Relaxed structures: Fm-3m CaF2(110) on I-42d CuBSe2(101)

4 cells of CaF2(110) on 3 of CuBSe2(101), with [1-11] along [1-3-1]; the film is strained by +3.1% and +1.3% in the plane and −2.1% along its normal. The learned potential PET-MAD placed the film on the substrate, for up to three pairs of terminations. DFT then relaxed up to 6 Å on each side of the interface, with the rest of the substrate held and the rest of the film rigid, and the same atoms of each slab alone.

The interface (24 B, 40 Ca, 24 Cu, 80 F and 48 Se atoms), relaxed in r2SCAN+rVV10:
216
Lattice="7.91 5.4954 0 -7.91 5.4954 0 0 0 50.4" pbc="T T F"
Se -3.991 6.02 7.058
Se 1.282 6.02 7.058
Se 6.555 6.02 7.058
Se -1.547 3.812 7.756
Se 3.727 3.812 7.756
Se 1.09 9.307 7.756
B -2.347 1.992 7.941
B -4.984 7.487 7.941
B 0.29 7.487 7.941
B -2.644 5.412 8.476
B 2.629 5.412 8.476
B -0.008 10.907 8.476
Se 1.237 1.632 8.871
Se -1.399 7.128 8.871
Se 3.874 7.128 8.871
Cu -0.058 3.471 9.604
Cu -2.695 8.966 9.604
Cu 2.579 8.966 9.604
Se -3.705 5.069 10.23
Se 1.568 5.069 10.23
Se 6.841 5.069 10.23
Cu -5.27 6.785 10.763
Cu 0.004 6.785 10.763
Cu 5.277 6.785 10.763
Se -1.321 3.096 11.579
Se 3.953 3.096 11.579
Se 1.316 8.592 11.579
B -2.639 4.658 11.954
B 2.634 4.658 11.954
B -0.002 10.153 11.954
Se 1.075 0.86 12.522
Se -1.562 6.356 12.522
Se 3.712 6.356 12.522
B 0 2.55 13.101
B -2.637 8.046 13.101
B 2.637 8.046 13.101
Se -3.955 4.124 13.465
Se 1.318 4.124 13.465
Se -1.318 9.619 13.465
Cu -5.273 5.931 14.257
Cu 0 5.931 14.257
Cu 5.273 5.931 14.257
Se -1.075 2.125 14.835
Se -3.712 7.621 14.835
Se 1.562 7.621 14.835
Cu -2.637 3.815 15.414
Cu 2.637 3.815 15.414
Cu 0 9.311 15.414
Se -6.592 5.622 16.206
Se -1.318 5.622 16.206
Se 3.955 5.622 16.206
B 0 1.7 16.571
B -2.637 7.196 16.571
B 2.637 7.196 16.571
Se -4.198 3.39 17.149
Se 1.075 3.39 17.149
Se -1.562 8.886 17.149
B -5.273 5.08 17.727
B 0 5.08 17.727
B 5.273 5.08 17.727
Se -1.318 1.158 18.092
Se -3.955 6.654 18.092
Se 1.318 6.654 18.092
Cu -2.637 2.965 18.884
Cu 2.637 2.965 18.884
Cu 0 8.461 18.884
Se -1.084 4.65 19.464
Se -6.357 4.665 19.458
Se 4.195 4.65 19.464
Cu -2.651 6.32 20.049
Cu -0.063 0.811 20.087
Cu 2.611 6.309 20.054
Se 1.282 2.633 20.777
Se -1.339 8.145 20.799
Se 3.926 8.138 20.787
B -5.266 4.209 21.175
B -0.01 4.19 21.197
B 5.267 4.204 21.199
Se -4.207 5.905 21.761
Se 1.043 5.896 21.763
Se 6.277 5.915 21.819
B 2.547 2.094 22.306
B -0.044 7.609 22.318
B -2.76 2.13 22.362
Se -1.361 3.674 22.728
Se 3.893 3.677 22.693
Se 1.296 9.178 22.668
Cu 0.264 0.263 23.119
Cu -2.372 5.79 23.192
Cu 2.866 5.78 23.177
Se 1.864 1.662 24.154
Se -0.754 7.229 24.181
Se 4.373 7.242 24.219
Cu -2.856 8.116 24.319
Cu -0.273 2.449 24.35
Cu 2.443 8.393 24.532
F -1.07 2.078 26.137
F -3.19 7.577 26.203
F 1.817 9.504 26.157
F 1.808 4 26.437
Ca 0 5.303 26.431
F 1.835 6.664 26.435
Ca 3.641 5.261 26.454
Ca 7.785 5.519 26.537
Ca -4.21 5.566 26.506
F 5.758 4.608 26.596
F -2.144 4.689 26.578
F -6.134 6.503 26.954
F -0.324 6.821 28.084
F 3.963 6.812 28.079
Ca -2.101 2.808 28.163
F -4.195 4.035 28.225
Ca 1.812 8.197 28.155
Ca -2.2 8.275 28.215
F 3.72 4.045 28.346
F -0.115 4.055 28.322
F -0.102 9.518 28.253
F -0.306 1.33 28.434
Ca 1.796 2.689 28.363
F -4.04 6.83 28.441
F 1.807 6.83 30.024
F -2.158 4.134 30.107
F 5.763 4.134 30.123
Ca -0.197 5.49 30.14
Ca 3.807 5.498 30.145
F 1.808 9.572 30.14
F 1.793 1.296 30.198
F 1.797 4.141 30.2
Ca -4.132 5.436 30.175
Ca 7.729 5.446 30.181
F -2.086 6.866 30.164
F 5.689 6.871 30.171
F -0.177 1.363 32.025
Ca -2.154 2.719 32.026
Ca 1.8 2.719 32.026
F -4.132 4.075 32.026
F -0.177 4.075 32.026
F 3.778 4.075 32.026
F -4.132 6.859 32.025
F -0.177 6.859 32.025
F 3.778 6.859 32.025
Ca -2.155 8.215 32.026
Ca 1.8 8.215 32.026
F -0.177 9.57 32.026
F 1.801 1.327 33.905
F -2.154 4.111 33.904
F 1.801 4.111 33.904
F 5.756 4.111 33.904
Ca -4.132 5.467 33.905
Ca -0.177 5.467 33.905
Ca 3.778 5.467 33.905
Ca 7.733 5.467 33.905
F -2.154 6.823 33.905
F 1.801 6.823 33.905
F 5.756 6.823 33.905
F 1.801 9.607 33.904
F -0.177 1.363 35.784
Ca -2.154 2.719 35.784
Ca 1.8 2.719 35.784
F -4.132 4.075 35.784
F -0.177 4.075 35.784
F 3.778 4.075 35.784
F -4.132 6.859 35.784
F -0.177 6.859 35.784
F 3.778 6.859 35.784
Ca -2.155 8.215 35.784
Ca 1.8 8.215 35.784
F -0.177 9.57 35.784
F 1.801 1.327 37.663
F -2.154 4.111 37.663
F 1.801 4.111 37.663
F 5.756 4.111 37.663
Ca -4.132 5.467 37.663
Ca -0.177 5.467 37.663
Ca 3.778 5.467 37.663
Ca 7.733 5.467 37.663
F -2.154 6.823 37.663
F 1.801 6.823 37.663
F 5.756 6.823 37.663
F 1.801 9.607 37.663
Ca -2.154 2.719 39.513
Ca 1.8 2.719 39.513
Ca -2.154 8.215 39.513
Ca 1.8 8.215 39.513
F -0.176 1.361 39.553
F -4.131 4.077 39.552
F -0.176 4.077 39.552
F 3.779 4.077 39.552
F -4.131 6.857 39.553
F -0.176 6.857 39.553
F 3.779 6.857 39.553
F -0.176 9.572 39.552
F 1.803 1.319 41.397
F -2.151 4.12 41.395
F 1.803 4.12 41.395
F 5.758 4.12 41.395
F -2.152 6.814 41.397
F 1.803 6.814 41.397
F 5.758 6.814 41.397
F 1.803 9.616 41.395
Ca -4.131 5.467 41.503
Ca -0.176 5.467 41.503
Ca 3.779 5.467 41.503
Ca 7.734 5.467 41.503
Ca -2.152 2.719 43.132
Ca 1.803 2.719 43.132
Ca -2.152 8.214 43.132
Ca 1.803 8.214 43.132
F -0.174 1.44 43.314
F -4.128 3.998 43.306
F -0.173 3.998 43.306
F 3.782 3.998 43.306
F -4.129 6.935 43.314
F -0.174 6.935 43.314
F 3.781 6.935 43.314
F -0.173 9.494 43.306

The strained slab of Fm-3m CaF2(110) alone (40 Ca and 80 F atoms), relaxed in r2SCAN+rVV10:
120
Lattice="7.91 5.4954 0 -7.91 5.4954 0 0 0 30.24" pbc="T T F"
F 1.789 1.252 6.673
F -2.166 4.18 6.671
F 1.788 4.181 6.673
F 5.744 4.181 6.671
F -2.166 6.749 6.673
F 1.789 6.748 6.673
F 5.744 6.748 6.673
F 1.789 9.677 6.673
Ca -4.143 5.465 6.83
Ca -0.189 5.465 6.831
Ca 3.766 5.465 6.83
Ca 7.721 5.465 6.83
Ca -2.167 2.717 8.469
Ca 1.788 2.717 8.469
Ca -2.167 8.213 8.469
Ca 1.788 8.212 8.469
F -0.189 1.368 8.571
F -4.143 4.066 8.571
F -0.189 4.067 8.571
F 3.766 4.067 8.571
F -4.144 6.864 8.571
F -0.189 6.864 8.571
F 3.766 6.863 8.571
F -0.189 9.562 8.571
F 1.788 1.326 10.418
F -2.167 4.107 10.418
F 1.788 4.107 10.418
F 5.743 4.107 10.418
F -2.167 6.822 10.418
F 1.788 6.822 10.418
F 5.743 6.822 10.418
F 1.788 9.602 10.418
Ca -4.145 5.465 10.453
Ca -0.19 5.465 10.453
Ca 3.765 5.465 10.453
Ca 7.72 5.465 10.453
F -0.19 1.361 12.303
Ca -2.168 2.717 12.303
Ca 1.787 2.717 12.303
F -4.145 4.073 12.303
F -0.19 4.073 12.303
F 3.765 4.073 12.303
F -4.145 6.857 12.303
F -0.19 6.857 12.303
F 3.765 6.857 12.303
Ca -2.168 8.213 12.303
Ca 1.787 8.213 12.303
F -0.19 9.569 12.303
F 1.788 1.325 14.183
F -2.167 4.109 14.182
F 1.788 4.109 14.182
F 5.743 4.109 14.182
Ca -4.145 5.465 14.183
Ca -0.19 5.465 14.183
Ca 3.765 5.465 14.183
Ca 7.72 5.465 14.183
F -2.167 6.821 14.183
F 1.788 6.821 14.183
F 5.743 6.821 14.183
F 1.788 9.605 14.182
F -0.19 1.361 16.061
Ca -2.168 2.717 16.062
Ca 1.787 2.717 16.062
F -4.145 4.073 16.062
F -0.19 4.073 16.062
F 3.765 4.073 16.062
F -4.145 6.857 16.061
F -0.19 6.857 16.061
F 3.765 6.857 16.061
Ca -2.168 8.213 16.062
Ca 1.787 8.213 16.062
F -0.19 9.569 16.062
F 1.788 1.325 17.941
F -2.167 4.109 17.941
F 1.788 4.109 17.941
F 5.743 4.109 17.941
Ca -4.145 5.465 17.941
Ca -0.19 5.465 17.941
Ca 3.765 5.465 17.941
Ca 7.72 5.465 17.941
F -2.167 6.821 17.941
F 1.788 6.821 17.941
F 5.743 6.821 17.941
F 1.788 9.605 17.941
F -0.189 1.359 19.831
Ca -2.168 2.717 19.791
Ca 1.787 2.717 19.791
F -4.144 4.075 19.83
F -0.189 4.075 19.83
F 3.766 4.075 19.83
F -4.144 6.855 19.831
F -0.189 6.855 19.831
F 3.766 6.855 19.831
Ca -2.168 8.213 19.791
Ca 1.787 8.213 19.791
F -0.189 9.57 19.83
F 1.79 1.317 21.675
F -2.165 4.118 21.673
F 1.79 4.118 21.673
F 5.745 4.118 21.673
F -2.165 6.812 21.675
F 1.79 6.812 21.675
F 5.745 6.812 21.675
F 1.79 9.614 21.673
Ca -4.144 5.465 21.781
Ca -0.189 5.465 21.781
Ca 3.766 5.465 21.781
Ca 7.721 5.465 21.781
Ca -2.165 2.717 23.409
Ca 1.79 2.717 23.409
Ca -2.165 8.213 23.409
Ca 1.79 8.213 23.409
F -0.187 1.438 23.592
F -4.141 3.996 23.584
F -0.186 3.996 23.584
F 3.769 3.996 23.584
F -4.142 6.933 23.592
F -0.187 6.933 23.592
F 3.768 6.933 23.592
F -0.186 9.492 23.584

The interface (24 B, 40 Ca, 24 Cu, 80 F and 48 Se atoms), relaxed in r2SCAN+rVV10:
216
Lattice="7.91 5.4954 0 -7.91 5.4954 0 0 0 50.4" pbc="T T F"
Se -3.314 2.655 6.911
Se 1.959 2.655 6.911
Se -0.678 8.151 6.911
Cu 0.083 1.523 7.181
Cu -2.554 7.018 7.181
Cu 2.72 7.018 7.181
Cu -5.023 3.924 7.963
Cu 0.25 3.924 7.963
Cu 5.524 3.924 7.963
Se -4.029 6.006 8.513
Se 1.244 6.006 8.513
Se 6.517 6.006 8.513
B -2.696 2.156 8.812
B 2.577 2.156 8.812
B -0.06 7.652 8.812
Se -1.565 3.82 9.441
Se 3.709 3.82 9.441
Se 1.072 9.315 9.441
B 0.003 0.025 10.01
B -2.634 5.52 10.01
B 2.639 5.52 10.01
Se 1.303 1.599 10.377
Se -1.333 7.095 10.377
Se 3.94 7.095 10.377
Cu -0.002 3.41 11.166
Cu -2.639 8.906 11.166
Cu 2.634 8.906 11.166
Se -3.711 5.089 11.741
Se 1.562 5.089 11.741
Se 6.835 5.089 11.741
Cu -5.273 6.781 12.316
Cu 0 6.781 12.316
Cu 5.273 6.781 12.316
Se -1.318 3.092 13.108
Se 3.955 3.092 13.108
Se 1.318 8.588 13.108
B -2.637 4.666 13.473
B 2.637 4.666 13.473
B 0 10.161 13.473
Se 1.075 0.86 14.051
Se -1.562 6.356 14.051
Se 3.712 6.356 14.051
B 0 2.55 14.629
B -2.637 8.046 14.629
B 2.637 8.046 14.629
Se -3.955 4.124 14.994
Se 1.318 4.124 14.994
Se -1.318 9.619 14.994
Cu -5.273 5.931 15.786
Cu 0 5.931 15.786
Cu 5.273 5.931 15.786
Se -1.075 2.125 16.364
Se -3.712 7.621 16.364
Se 1.562 7.621 16.364
Cu -2.637 3.815 16.943
Cu 2.637 3.815 16.943
Cu 0 9.311 16.943
Se -6.592 5.622 17.735
Se -1.318 5.622 17.735
Se 3.955 5.622 17.735
B 0 1.7 18.099
B -2.637 7.196 18.099
B 2.637 7.196 18.099
Se -4.198 3.39 18.678
Se 1.075 3.39 18.678
Se -1.562 8.886 18.678
B -0.016 5.077 19.24
B -5.285 5.086 19.258
B 5.27 5.091 19.256
Se -1.316 1.155 19.634
Se -3.962 6.648 19.621
Se 1.302 6.647 19.62
Cu 2.668 2.977 20.373
Cu -2.663 2.937 20.493
Cu 0.002 8.46 20.47
Se -6.348 4.694 21.001
Se -1.084 4.678 20.956
Se 4.192 4.671 20.972
Cu -0.016 0.873 21.627
Cu -2.757 6.242 21.61
Cu 2.548 6.259 21.596
Se 1.326 2.699 22.273
Se -1.443 8.088 22.291
Se 3.805 8.099 22.327
B -0.006 4.26 22.672
B 5.243 4.274 22.709
B -5.279 4.327 22.764
B -2.36 2.243 23.119
B 0.224 7.76 23.224
Se 1.031 5.921 23.428
Se 6.335 5.915 23.398
Se -4.195 5.929 23.454
B 2.615 2.237 23.829
Se -1.358 3.646 24.069
Se 4.026 3.723 24.235
Se 1.26 9.178 24.156
F 1.906 2.057 25.028
Ca 0.719 0.516 26.516
F 6.761 4.753 26.539
Ca -2.762 6.001 26.495
F -0.944 7.388 26.495
F 2.993 7.449 26.55
F -1.111 1.841 26.665
F -0.855 4.83 26.659
F 2.877 4.808 26.735
F -4.968 5.33 26.709
Ca 1.032 6.138 26.664
Ca 4.857 6.073 26.66
F 1.114 1.98 28.241
F -3.147 7.473 28.196
Ca -1.053 8.835 28.292
Ca 2.943 8.934 28.295
Ca -0.986 3.348 28.356
F -2.938 4.694 28.356
F 0.971 7.532 28.427
F 0.892 10.19 28.358
Ca 2.924 3.443 28.488
F 0.964 4.709 28.536
F 4.908 4.695 28.49
F 4.882 7.511 28.459
F -0.953 1.987 30.24
F -4.975 4.791 30.228
Ca -6.944 6.109 30.24
Ca -3.01 6.116 30.239
F -1.091 7.488 30.213
F -1.05 4.78 30.285
F 2.943 4.813 30.319
Ca 4.924 6.149 30.295
Ca 0.945 6.16 30.297
F -4.968 7.498 30.285
F 2.923 7.525 30.268
F -1.003 10.267 30.267
F 0.956 2.035 32.14
Ca -1.022 3.391 32.14
Ca 2.933 3.391 32.14
F -2.999 4.747 32.14
F 0.956 4.747 32.14
F 4.911 4.747 32.14
F -2.999 7.53 32.14
F 0.956 7.53 32.14
F 4.911 7.53 32.14
Ca -1.022 8.886 32.14
Ca 2.933 8.886 32.14
F 0.956 10.242 32.14
F -1.021 1.999 34.019
F -4.976 4.783 34.019
F -1.021 4.783 34.019
F 2.934 4.783 34.019
Ca -6.954 6.138 34.019
Ca -2.999 6.138 34.019
Ca 0.956 6.138 34.019
Ca 4.911 6.138 34.019
F -4.976 7.494 34.019
F -1.021 7.494 34.019
F 2.934 7.494 34.019
F -1.021 10.278 34.019
F 0.956 2.035 35.898
Ca -1.022 3.391 35.898
Ca 2.933 3.391 35.898
F -2.999 4.747 35.898
F 0.956 4.747 35.898
F 4.911 4.747 35.898
F -2.999 7.53 35.898
F 0.956 7.53 35.898
F 4.911 7.53 35.898
Ca -1.022 8.886 35.898
Ca 2.933 8.886 35.898
F 0.956 10.242 35.898
F -1.021 1.999 37.778
F -4.976 4.783 37.777
F -1.021 4.783 37.777
F 2.934 4.783 37.777
Ca -6.954 6.138 37.778
Ca -2.999 6.138 37.778
Ca 0.956 6.138 37.778
Ca 4.911 6.138 37.778
F -4.976 7.494 37.778
F -1.021 7.494 37.778
F 2.934 7.494 37.778
F -1.021 10.278 37.777
Ca -1.022 3.391 39.627
Ca 2.933 3.391 39.627
Ca -1.022 8.886 39.627
Ca 2.933 8.886 39.627
F 0.957 2.033 39.667
F -2.998 4.748 39.666
F 0.957 4.748 39.666
F 4.912 4.748 39.666
F -2.998 7.528 39.667
F 0.957 7.528 39.667
F 4.912 7.528 39.667
F 0.957 10.243 39.666
F -1.019 1.99 41.511
F -4.974 4.792 41.51
F -1.019 4.792 41.51
F 2.936 4.792 41.51
F 6.891 4.792 41.51
F -4.974 7.486 41.511
F -1.019 7.486 41.511
F 2.936 7.486 41.511
Ca -6.953 6.139 41.618
Ca -2.998 6.139 41.618
Ca 0.957 6.139 41.618
Ca 4.912 6.139 41.618
Ca -1.019 3.391 43.246
Ca 2.936 3.391 43.246
Ca -1.019 8.886 43.246
Ca 2.936 8.886 43.246
F -2.996 2.111 43.428
F 0.959 2.111 43.428
F -2.995 4.67 43.421
F 0.96 4.67 43.421
F 4.915 4.67 43.421
F -2.996 7.607 43.428
F 0.959 7.607 43.428
F 0.96 10.165 43.421
